Relaxed structures: amorphous Mg0.5Y0.5O1.07N0.12 on 4H-SiC

The learned potential PET-MAD made the insulator by melting and quenching. DFT then relaxed each cell, the stacks only partly.

A cell of the glass alone (Mg26N6O56Y26), relaxed in r2SCAN:
114
Lattice="11.7081 0.153 -0.1638 0.153 11.6803 0.107 -0.1638 0.107 11.6588" pbc="T T T"
Mg 3.923 0.322 0.008
O 7.545 6.567 0.028
O 1.54 9.736 0.148
Mg 6.155 2.381 0.218
O 2.008 0.676 0.295
O 6.117 8.755 0.389
Y 11.162 9.17 0.39
Y 0.3 5.441 0.551
O 8.805 10.114 0.849
Y 2.066 2.753 1.099
O 5.465 5.318 1.06
Mg 9.184 6.716 1.229
Y 6.544 10.625 1.307
O 8.971 4.722 1.42
O 9.695 1.355 1.57
Mg 6.245 7.209 1.644
Mg 7.09 4.495 1.85
O 2.213 5.218 1.765
O 4.524 11.418 1.921
O 0.192 3.655 1.961
Mg 10.088 3.271 2.079
Y 2.034 10.817 2.08
O 6.612 2.581 2.181
O 11.124 6.78 2.163
N 11.478 10.166 2.38
O 8.089 7.866 2.496
Y 4.093 5.034 2.674
Mg 8.146 1.454 2.75
Mg 10.989 0.475 2.873
O 3.508 2.811 2.921
O 1.138 0.972 2.972
Y 9.177 9.883 3.061
Mg 0.771 5.269 3.247
O 4.864 7.084 3.198
O 7.412 11.396 3.205
Y 5.065 1.262 3.299
O 6.974 5.298 3.719
O 2.525 9.509 3.749
O 9.247 2.698 3.946
Mg 3.382 7.852 4.117
Y 0.436 8.53 4.108
Y 8.79 6.66 4.171
O 1.74 6.714 4.336
Y 2.009 2.14 4.545
O 10.021 11.482 4.539
O 10.066 8.427 4.586
O 0.702 4.089 4.891
O 3.686 0.682 5.004
Y 7.463 3.612 5.037
O 6.377 1.703 5.085
O 4.049 4.94 5.241
Y 5.643 6.536 5.227
Y 10.578 3.376 5.748
O 9.22 5.103 5.686
Y 8.296 0.553 5.82
Y 3.078 10.283 5.762
O 0.477 1.287 5.908
N 7.567 7.638 5.978
N 4.275 8.283 6.005
Mg 11.401 11.387 6.013
Y 2.097 5.358 6.064
O 0.928 9.678 6.085
Mg 9.413 8.477 6.389
Mg 5.172 0.803 6.48
O 6.423 4.666 6.695
O 8.648 2.523 6.785
O 2.625 3.329 7.103
Mg 4.578 3.932 7.05
Mg 7.956 5.944 7.119
O 7.004 11.234 7.089
Y 6.19 9.144 7.183
O 4.485 10.856 7.406
Mg 1.199 2.053 7.548
O 10.086 11.624 7.466
Mg 0.737 8.511 7.745
O 1.93 6.749 7.773
O 11.242 3.12 7.86
Mg 3.59 7.932 7.985
N 10.477 8.456 8.005
O 5.294 2.113 8.085
Mg 9.829 1.675 8.338
Y 7.226 3.409 8.596
O 2.234 9.364 8.832
Mg 9.652 10.151 8.811
O 2.048 0.904 8.891
O 5.429 8.025 8.854
Mg 3.316 10.985 8.873
O 4.286 4.764 9.007
N 8.117 5.541 9.031
O 8.117 1.474 9.339
Y 6.542 11.76 9.336
Y 10.078 6.767 9.392
Y 3.381 2.75 9.515
O 7.762 9.983 9.587
Y 2.348 5.764 9.749
Mg 11.474 3.47 9.815
O 10.774 1.677 10.2
Y 5.8 5.955 10.377
O 4.558 10.911 10.37
Mg 4.842 8.93 10.502
O 10.577 10.713 10.474
Y 0.764 11.705 10.484
N 1.637 3.852 10.634
O 10.428 4.88 10.628
O 0.665 7.038 10.642
O 3.585 7.371 10.578
Mg 1.976 8.492 10.613
O 6.8 3.84 10.774
Mg 8.471 4.909 11.028
Mg 7.853 8.707 11.184
Y 9.014 0.561 11.259
O 9.663 7.765 11.259
O 6.681 0.662 11.499
O 4.121 2.294 11.466

A cell of the glass alone (Mg26N6O56Y26), relaxed in r2SCAN:
114
Lattice="11.5824 -0.1949 -0.1619 -0.1949 11.3716 -0.094 -0.1619 -0.094 12.0174" pbc="T T T"
O 3.109 5.61 0.039
O 8.735 5.57 0.019
O 4.75 1.628 0.088
Mg 10.607 5.414 0.127
Y 10.979 9.85 0.123
Y 1.515 7.27 0.248
Mg 1.489 4.111 0.263
O 8.797 9.356 0.264
N 1.701 9.491 0.274
O 10.884 7.364 0.554
Y 7.208 4.278 0.746
Mg 6.675 1.103 0.938
N 8.442 2.232 0.989
O 11.159 3.702 1.107
Y 6.783 9.147 1.11
O 5.097 4.049 1.395
O 2.255 0.849 1.631
O 2.29 3.715 2.002
Mg 3.631 5.244 2.015
Mg 9.227 0.414 2.122
Y 2.765 10.174 2.14
O 10.773 10.781 2.118
Y 3.98 2.175 2.183
O 1.351 6.502 2.399
O 4.846 9.363 2.379
Mg 11.091 7.133 2.495
O 7.571 10.675 2.643
O 6.037 1.525 2.733
O 7.524 4.794 2.795
Y 0.503 1.533 2.938
Y 9.395 3.531 2.892
Mg 0.796 4.682 2.968
O 7.299 7.918 3.012
O 10.334 5.527 3.381
O 9.972 1.572 3.579
Mg 6.296 3.344 3.568
Mg 8.302 6.37 3.588
O 4.037 6.396 3.73
Mg 5.391 7.893 3.694
O 1.748 9.121 3.771
Mg 8.589 9.341 3.818
Y 5.674 11.044 3.849
O 3.758 0.266 3.904
O 10.327 8.285 3.88
Mg 2.232 7.207 4.049
Mg -0.14 10.104 3.951
O 4.346 3.304 4.1
O 0.861 3.382 4.411
O 7.943 3.084 4.616
N 1.033 0.419 4.748
Mg 8.496 1.249 4.941
Mg 2.342 10.524 5.126
Mg 4.39 4.926 5.154
O 9.12 10.666 5.222
Y 2.736 2.1 5.285
O 5.662 9.016 5.367
O 1.363 6.308 5.613
O 8.465 6.532 5.578
Y 10.666 6.717 5.584
O 6.722 0.564 5.75
O 6.047 5.302 6.028
Y 11.211 0.983 6.161
Mg 0.711 4.389 6.228
Y 8.134 4.335 6.293
O 10.398 4.689 6.623
O 3.507 0.494 6.733
O 9.197 1.647 6.796
O 4.02 3.471 6.769
Y 6.671 7.313 6.838
O 2.317 9.354 6.794
O 1.254 2.58 6.945
Y 7.98 10.896 7.077
Y 5.446 1.642 7.24
Y 4.494 9.682 7.164
Y 2.1 7.289 7.646
O 11.271 7.264 7.621
O 6.974 3.146 7.786
Mg 5.473 4.535 7.907
N 4.554 7.681 7.942
Mg 1.824 11.011 7.879
O 0.116 0.007 8.024
O 8.032 8.887 7.989
O 1.405 5.069 8.299
O 5.892 11.075 8.314
Mg 8.57 2.243 8.541
Y 2.652 3.15 8.501
O 6.818 5.939 8.547
Mg 9.808 8.123 8.619
Y 10.876 5.223 8.805
O 8.772 0.435 9.314
O 4.628 2.23 9.275
O 3.932 4.926 9.329
Mg 10.692 -0.161 9.491
O 9.392 3.613 9.688
O 9.418 6.562 9.736
N 2.731 11.02 9.701
Y 5.248 6.738 9.864
Mg 7.978 5.167 9.992
O 2.151 7.45 9.962
O 10.006 9.423 10.023
Mg 2.198 5.506 10.122
Y 7.768 9.872 10.208
Y 4.962 0.329 10.261
Mg 2.264 9.285 10.437
O 2.13 2.997 10.772
O 6.2 4.695 10.84
O 0.371 5.354 11.078
O 6.685 7.947 11.081
Y 4.344 3.636 11.191
N 11.252 0.57 11.336
Y 1.864 0.845 11.463
Y 9.907 2.297 11.495
Mg 8.85 7.383 11.518
O 6.282 10.811 11.644

A cell of the glass alone (Mg26N6O56Y26), relaxed in r2SCAN:
114
Lattice="11.6756 -0.0649 0.0301 -0.0649 11.6442 0.1057 0.0301 0.1057 11.5289" pbc="T T T"
N 1.631 7.499 0.221
Mg 3.762 6.808 0.444
O 8.295 2.237 0.628
Y 10.552 2.903 0.601
O 2.78 2.345 0.98
Mg 8.227 0.179 1.066
Y 6.38 8.686 1.092
O 11.456 0.892 1.204
Y 2.475 9.496 1.218
O 11.484 9.533 1.257
O 6.319 10.969 1.322
Mg 1.742 0.76 1.384
O 0.719 4.066 1.369
Mg 1.321 5.911 1.435
O 5.59 3.341 1.522
Y 4.952 1.017 2.082
N 5.038 6.888 2.052
N 8.109 7.847 2.135
O 7.834 4.927 2.201
O 11.201 6.327 2.242
Mg 7.976 2.986 2.44
Mg 4.72 4.823 2.447
Mg 10.949 10.985 2.475
Mg 2.353 3.358 2.621
Mg 9.292 6.235 2.598
Mg 0.071 8.199 2.604
O 3.029 11.459 2.594
O 2.752 5.278 2.736
O 10.008 3.178 2.812
O 9.076 11.249 2.859
Mg 11.492 4.422 3.16
O 1.895 8.51 3.299
Mg 8.858 9.256 3.309
O 6.869 1.703 3.523
Y 6.795 6.501 3.519
Mg 11.067 1.741 3.749
O 0.421 0.033 3.842
O 3.897 2.283 3.751
Y 3.487 7.058 3.898
O 1.057 2.878 4.015
O 10.626 8.757 4.106
O 5.323 4.931 4.369
Y 2.355 0.925 4.569
Y 8.183 0.334 4.714
O 8.81 6.184 4.681
Y 5.701 2.883 4.96
O 11.342 5.099 4.995
O 5.397 7.57 4.997
O 8.024 9.717 4.987
Y 0.779 9.635 5.114
O 9.832 1.773 5.248
Mg 10.588 6.941 5.22
Y 9.499 4.047 5.834
Y 1.359 4.241 5.948
O 2.889 6.097 5.902
O 2.466 10.787 5.893
Mg 4.887 5.87 6.174
O 7.438 3.294 6.3
Y 6.983 8.308 6.31
Mg 9.517 9.894 6.332
O 5.689 1.132 6.443
O 0.257 7.811 6.365
O 2.245 2.16 6.678
O 11.329 10.464 6.884
N 8.557 11.516 7.078
O 11.361 3.236 7.235
Y 10.457 1.077 7.301
O 4.785 4.128 7.42
O 6.319 6.516 7.437
Mg 1.848 7.147 7.357
Mg 7.516 1.5 7.493
O 8.99 8.515 7.636
Y 4.084 1.97 7.737
O 9.132 5.254 7.671
Mg 5.484 11.168 7.673
O 6.093 9.397 7.911
Y 1.813 10.874 7.953
Y 7.07 4.55 8.136
O 1.363 5.183 8.098
Mg 11.185 8.568 8.173
O 8.962 2.402 8.551
Mg 1.111 2.543 8.57
O 1.488 8.833 8.561
Mg 8.885 6.903 8.74
O 3.646 7.115 8.754
N 3.795 11.602 8.836
O 0.512 0.689 8.881
Y 3.316 5.047 8.873
Y 10.823 4.651 9.032
O 6.809 0.411 9.115
Y 8.395 10.349 9.195
Y 5.728 7.792 9.333
O 10.761 6.881 9.361
O 2.957 2.776 9.566
O 7.328 6.293 9.913
O 10.544 9.542 9.913
O 6.58 3.468 10.033
Mg 2.652 8.31 9.991
Mg 8.021 1.795 10.179
O 0.27 3.232 10.247
Mg 2.963 0.865 10.342
O 7.036 9.254 10.518
Y 5.353 10.909 10.578
O 9.154 0.136 10.77
Y 11.286 11.325 10.916
O 9.687 4.727 11.027
O 3.455 5.055 11.112
Y 4.737 3.167 11.184
N 4.286 8.875 11.187
Mg 1.837 3.669 11.314
Y 11.141 7.858 11.259
O 4.663 1.041 11.398
Y 7.653 4.83 11.545
O 1.834 11.275 11.467

A cell of the glass alone (Mg26N6O56Y26), relaxed in r2SCAN:
114
Lattice="11.7244 0.2353 0.1017 0.2353 11.6508 0.0315 0.1017 0.0315 11.4899" pbc="T T T"
O 5.49 2.846 0.416
O 7.889 11.281 0.439
N 8.808 2.833 0.524
Mg 3.546 2.897 0.485
N 4.722 11.034 0.561
O 2.252 7.262 0.723
O 4.983 8.194 0.812
Y 4.39 6.135 0.917
Mg 3.239 9.093 0.911
Mg 6.443 9.609 0.964
Mg 9.963 4.477 1.056
O 11.764 3.759 1.242
O 6.399 5.304 1.162
O 1.786 10.504 1.152
O 2.506 1.516 1.398
Y 1.136 5.505 1.375
O 3.094 4.41 1.65
Y 9.361 10.081 1.788
O 9.951 0.486 1.974
Y 0.385 1.381 1.997
Y 8.081 6.475 2.075
O 11.316 8.976 2.156
Mg 8.63 2.004 2.343
N 7.737 8.648 2.391
Y 3.916 11.5 2.576
O 10.237 5.778 2.675
Y 5.701 3.818 2.919
Mg 1.176 9.8 2.945
O 4.766 6.321 3.026
O 3.179 9.398 3.105
Mg 2.879 2.95 3.23
O 4.438 1.733 3.428
O 10.06 2.559 3.62
O 1.057 2.774 3.641
O 1.116 5.942 3.571
Y 5.032 8.385 3.644
O 7.178 2.252 3.669
O 5.817 10.625 3.677
O 0.683 11.56 3.684
Mg 11.422 4.46 3.752
O 7.358 5.028 3.817
Mg 10.21 0.518 3.976
Mg 3.101 5.924 4.044
Y 11.169 7.631 3.996
Mg 7.524 9.654 4.194
Mg 5.918 0.823 4.378
O 3.878 4.156 4.425
O 9.007 10.911 4.524
O 0.675 8.955 4.74
Y 8.671 3.564 5.017
Mg 0.09 2.181 5.203
Mg 6.586 6.096 5.238
O 3.686 7.439 5.228
O 6.724 8.096 5.259
Mg 2.439 8.872 5.506
Mg 0.626 10.792 5.597
N 10.858 4.284 5.728
O 10.82 0.9 5.905
O 10.066 7.741 5.982
O 2.538 10.722 6.179
O 5.405 0.528 6.343
Mg 4.035 4.128 6.303
O 8.123 5.626 6.513
Mg 10.017 5.871 6.558
O 8.224 2.107 6.678
O 5.413 5.423 6.679
Y 9.315 11.602 6.691
O 1.321 2.071 6.796
Y 3.148 0.941 6.868
Y 8.06 7.985 7.095
Y 0.588 4.187 7.325
Y 3.916 6.967 7.337
O 2.671 5.048 7.432
O 2.023 8.166 7.449
O 7.833 10.136 7.457
Mg 5.961 10.625 7.575
O 11.317 10.581 7.575
O 4.359 2.832 7.721
Y 6.308 1.937 7.835
Y 11.495 8.382 7.825
Mg 6.877 5.247 7.951
O 4.718 9.171 8.016
O 11.118 6.12 8.131
Y 0.103 0.661 8.341
Mg 2.797 9.788 8.288
Mg 9.207 2.747 8.367
O 2.322 0.068 8.681
O 11.109 3.102 8.822
O 6.769 6.98 8.818
O 7.428 3.617 8.92
O 9.365 8.332 8.907
O 9.356 0.781 8.965
Mg 3.536 4.226 9.035
O 6.213 0.23 9.158
Y 8.573 10.297 9.682
O 3.975 6.298 9.797
O 0.314 7.85 9.876
Y 5.195 8.354 9.99
Mg 10.901 6.42 10.087
Mg 2.083 7.013 10.203
Mg 8.195 7.343 10.178
O 2.803 2.901 10.252
O 2.857 9.302 10.313
Y 0.671 3.099 10.553
O 0.92 5.325 10.61
N 0.313 0.838 10.736
O 7.164 8.975 10.652
Y 2.529 0.094 10.91
Y 7.479 4.168 11.097
Y 9.822 0.957 11.226
O 10.249 10.27 11.18
Y 6.071 0.807 11.292
N 9.133 5.941 11.313
Y 0.497 9.299 11.424

A cell of the glass alone (Mg26N6O56Y26), relaxed in r2SCAN:
114
Lattice="11.6552 -0.3076 -0.0417 -0.3076 11.5919 0.0607 -0.0417 0.0607 11.4746" pbc="T T T"
O 6.774 5.498 0.06
O 1.66 6.069 0.14
O 9.008 7.481 0.333
N 6.196 8.967 0.26
O 10.446 10.098 0.744
O 8.199 0.225 0.757
Y 8.231 9.615 0.776
Y 10.546 0.751 0.918
Y 0.242 4.403 0.881
Mg 10.776 8.111 0.853
Mg 5.215 4.521 0.976
Mg 6.174 7.179 1.259
Y 8.675 5.391 1.413
O 0.597 2.314 1.451
O 4.434 11.221 1.454
Y 2.883 1.296 1.621
Mg 2.736 6.314 1.724
O 4.617 6.21 1.939
N 1.439 10.994 1.885
Y 7.247 1.931 2.012
O 4.545 2.951 2.058
Y 3.071 9.597 2.302
Mg 6.07 10.442 2.357
O 10.517 4.945 2.612
O 1.748 4.939 2.694
O 7.511 6.73 2.739
Mg -0.211 10.269 2.727
N 9.529 1.679 2.79
O 7.714 3.913 2.84
O 10.955 7.993 2.793
O 8.108 9.916 2.983
O 5.123 9.002 3.287
Mg 0.132 2.03 3.43
O 2.431 7.624 3.378
O 2.138 1.827 3.716
Y 3.289 3.777 3.725
Y 0.411 6.406 3.733
O 6.693 0.324 3.756
Mg 9.634 3.512 3.837
Mg 4.45 7.169 3.826
Y 8.808 8.083 3.873
Y 9.135 0.163 4.241
N 11.082 11.094 4.344
Mg 1.888 0.089 4.534
Y 6.875 5.229 4.482
O 2.958 10.335 4.478
O 4.643 5.379 4.636
O 11.357 2.953 4.853
Y 5.054 10.196 5.124
Mg 2.418 8.596 5.212
O 7.406 7.368 5.341
Mg 6.526 1.408 5.41
O 6.232 3.277 5.549
O 9.021 4.621 5.63
O 0.601 6.002 5.762
O 9.965 8.078 5.804
O 2.964 3.205 5.857
O 4.273 8.123 5.898
O 8.41 1.374 6.15
Mg 1.082 2.475 6.072
Y 11.178 9.792 6.181
Mg 11.006 4.278 6.32
O 5.06 0.499 6.375
O 1.803 0.578 6.647
Y 4.589 4.402 6.687
Mg 6.084 7.708 6.746
Mg 3.502 1.576 6.825
O 6.526 5.647 6.91
Y 8.778 6.511 6.929
N 1.36 8.937 6.873
O 6.481 9.824 6.896
Y 7.68 3.515 7.244
Mg 0.53 7.088 7.378
Mg 9.894 1.266 7.518
O 11.484 2.516 7.629
O 9.86 10.843 7.62
Mg 8.212 9.792 7.769
Mg 1.958 10.581 7.934
O 10.698 5.516 8.028
Y 3.468 7.943 8.027
Mg 5.282 11.016 7.974
O 3.917 5.733 8.218
O 3.115 2.576 8.542
O 5.856 3.435 8.477
O 8.684 8.03 8.6
O 3.712 10.071 8.677
O 5.66 7.754 8.782
O 8.866 2.503 8.873
O 8.085 5.233 8.915
O 1.75 6.976 8.964
Y 1.249 1.714 9.338
Mg 10.677 3.603 9.26
Y 5.88 5.584 9.344
O 0.831 11.039 9.489
O 5.895 0.364 9.59
Y 2.435 4.992 9.711
Y 10.422 10.14 9.768
O 8.099 10.266 9.833
Y 9.789 6.477 9.919
Mg 7.075 8.496 9.884
Y 4.746 2.311 10.04
O 10.536 0.738 10.202
Y 7.962 0.858 10.155
O 0.788 3.66 10.241
Mg 8.092 3.885 10.371
O 11.317 8.117 10.485
O 4.266 4.398 10.723
Mg 1.481 7.833 10.651
O 2.907 1.033 10.887
Y 4.555 10.311 10.903
N 9.894 4.543 11.116
O 6.898 2.577 11.289
Mg 1.565 10.829 11.32
O 2.686 9.165 11.475

A cell of the glass alone (Mg26N6O56Y26), relaxed in r2SCAN:
114
Lattice="11.7492 0.1458 -0.0484 0.1458 11.52 0.1334 -0.0484 0.1334 11.9727" pbc="T T T"
Y 8.884 1.971 0.104
O 3.467 2.482 0.062
Y 3.915 6.993 0.187
Mg 10.511 4.837 0.366
N 8.768 5.849 0.431
Y 5.564 10.309 0.363
O 6.945 2.928 0.512
O 10.816 2.859 0.509
O 5.108 5.153 0.468
Mg 7.053 4.922 0.88
O 10.503 8.466 1.043
O 7.676 9.207 0.976
O 1.425 1.392 1.367
Y 1.788 10.775 1.367
O 4.959 8.454 1.482
Y 9.587 10.454 1.525
O 5.216 0.313 1.674
Mg 1.733 5.394 1.734
Mg 11.35 1.679 2.025
O 11.572 5.42 1.978
N 8.842 0.976 2.112
Y 3.433 1.892 2.187
Mg 10.536 7.059 2.367
O 11.535 11.155 2.366
Y 6.738 1.437 2.608
O 3.001 6.7 2.64
Y 6.895 7.914 2.591
O 2.498 3.908 2.771
O 6.573 5.759 2.758
Y 4.513 4.91 2.871
O 5.288 2.954 3.069
Mg 3.807 8.586 3.119
N 2.419 9.997 3.412
O 8.849 7.346 3.521
Mg 11.657 4.331 3.641
O 11.793 7.859 3.746
O 11.001 2.466 3.797
Mg 0.403 9.749 3.839
Mg 9.844 0.696 3.885
Y 8.165 5.198 4.196
Mg 1.693 6.74 4.266
O 5.503 8.412 4.341
O 3.232 1.776 4.424
O 10.2 10.283 4.595
O 6.28 0.664 4.673
Mg 2.798 11.486 4.76
O 10.195 5.009 4.867
Mg 5.043 2.314 5.023
Mg 2.546 3.557 5.028
Y 10.102 8.191 5.122
O 4.353 4.635 5.192
O 1.177 5.005 5.161
O 7.97 3.254 5.271
Mg 10 2.961 5.501
O 9.471 1.099 5.81
Y 5.013 6.678 5.79
O 2.855 7.306 5.773
Y 5.752 10.231 5.837
O 7.123 5.964 5.918
O 1.168 11.455 5.886
Mg 7.547 1.311 6.02
Mg 11.386 5.179 6.343
O 11.801 9.051 6.34
N 3.864 10.879 6.505
Y 2.22 9.264 6.624
Y 11.013 11.155 6.633
Mg 7.106 4.094 6.795
O 5.833 2.55 6.965
O 2.567 2.819 7.016
O 9.148 8.159 7.123
O 11.094 3.489 7.298
Mg 1.876 6.365 7.283
O 7.176 11.192 7.414
Y 2.216 0.709 7.52
O 5.785 8.489 7.552
O 11.689 6.432 7.743
O 5.15 5.915 7.945
Y 4.171 3.931 8.05
Y 7.484 6.833 7.971
Mg 8.343 9.702 7.965
Mg 1.15 3.361 8.346
O 8.153 4.805 8.301
Y 11.185 8.467 8.36
Y 5.505 0.857 8.528
O 0.91 10.654 8.522
N 2.224 8.003 8.561
O 2.296 4.97 8.663
Mg 4.236 7.53 8.679
O 9.902 10.636 8.666
Y 9.902 3.868 9.087
O 3.774 11.535 9.243
O 7.831 8.437 9.536
Mg 6.102 9.324 9.462
O 9.228 1.923 9.732
O 4.822 2.63 9.693
N 1.238 1.856 9.784
Y 11.319 0.418 9.928
Mg 8.565 11.573 9.935
Y 2.526 9.731 10.143
Y 1.13 6.239 10.154
O 6.618 11.104 10.262
O 10.987 7.759 10.397
O 4.642 8.45 10.418
O 11.401 4.731 10.483
Mg 3.224 1.261 10.61
O 0.692 10.398 11.404
Y 8.916 7.909 11.498
Mg 5.1 3.432 11.564
O 1.951 8.008 11.59
O 9.62 11.483 11.563
Y 1.222 3.14 11.671
Mg 0.136 8.608 11.838
O 2.111 5.299 11.851
O 3.437 10.992 11.855
